Relaxed structures: Si0.15625Ge0.84375/Si0.875Sn0.125 on Si(001)

Each layer is strained to the substrate's lattice, and an alloy is one quasirandom cell.

A superlattice of the two layers (Ge40Si51Sn5), relaxed in r2SCAN:
96
Lattice="7.682 0 0 0 7.682 0 0 0 34.2354" pbc="T T T"
Ge 7.661 3.825 0.644
Si 7.657 0.02 0.658
Ge 3.852 3.961 0.749
Ge 3.856 7.571 0.761
Ge 1.888 3.855 2.134
Ge 1.863 7.674 2.114
Ge 5.811 0.012 2.167
Ge 5.785 3.833 2.18
Ge 1.934 1.919 3.58
Si 5.746 1.919 3.593
Ge 1.865 5.768 3.596
Ge 5.811 5.765 3.617
Si 3.862 1.918 4.979
Ge 7.656 1.922 5.032
Ge 3.834 5.766 4.994
Ge 0.003 5.763 5.12
Ge 3.842 0.031 6.425
Ge 3.842 3.812 6.426
Si 7.68 0.021 6.473
Si 7.68 3.822 6.472
Ge 1.902 0.012 7.878
Ge 5.78 0.008 7.881
Ge 1.898 3.828 7.883
Ge 5.784 3.833 7.886
Ge 1.912 5.764 9.34
Ge 5.77 5.764 9.34
Ge 1.911 1.918 9.35
Ge 5.771 1.917 9.351
Ge 0.002 1.894 10.825
Ge 3.84 1.92 10.782
Ge 3.844 5.758 10.79
Ge 7.679 5.786 10.832
Ge 3.842 0.007 12.239
Ge 3.844 3.83 12.246
Si 7.681 0.007 12.261
Ge 7.68 3.831 12.269
Ge 1.903 0.006 13.681
Ge 5.78 0.035 13.686
Ge 1.931 3.828 13.712
Ge 5.752 3.799 13.726
Ge 1.934 5.766 15.139
Ge 5.751 5.77 15.111
Ge 1.944 1.908 15.181
Si 5.744 1.903 15.162
Si 3.879 1.902 16.583
Ge 7.648 1.909 16.6
Ge 3.858 5.77 16.606
Ge 7.67 5.763 16.552
Si 3.86 0.025 18.005
Si 3.872 3.807 17.967
Si 7.661 3.868 17.961
Si 7.675 7.643 17.988
Si 1.915 3.858 19.268
Si 1.913 7.652 19.337
Si 5.778 3.849 19.369
Si 5.782 7.659 19.38
Si 1.807 1.947 20.582
Si 5.885 1.915 20.7
Si 1.945 5.718 20.711
Si 5.748 5.751 20.783
Si 0.065 1.942 22.11
Sn 3.79 1.938 22.118
Si 0.036 5.73 22.085
Si 3.815 5.718 22.167
Si 0.149 7.66 23.403
Si 0.041 3.857 23.518
Si 3.686 7.569 23.563
Si 3.825 3.924 23.679
Sn 5.804 0.061 24.89
Si 5.818 3.8 24.903
Si 1.885 3.879 25.012
Si 1.865 7.633 25.002
Si 1.81 1.918 26.308
Si 5.894 2.05 26.407
Si 1.892 5.757 26.459
Sn 5.757 5.662 26.588
Sn 3.823 1.949 27.856
Si 0.04 1.953 27.851
Si 3.676 5.745 28.001
Si 0.142 5.754 27.975
Si 0.027 0.013 29.249
Si 0.058 3.849 29.294
Si 3.782 3.93 29.446
Si 3.809 7.604 29.389
Si 5.801 7.643 30.648
Si 5.808 3.889 30.663
Si 1.873 7.678 30.715
Si 1.867 3.856 30.782
Si 5.874 1.919 31.946
Si 1.797 1.907 32.048
Si 1.882 5.785 32.145
Si 5.795 5.772 32.1
Sn 3.863 1.919 33.467
Si 7.649 1.891 33.467
Si 3.853 5.773 33.465
Si 7.663 5.795 33.528
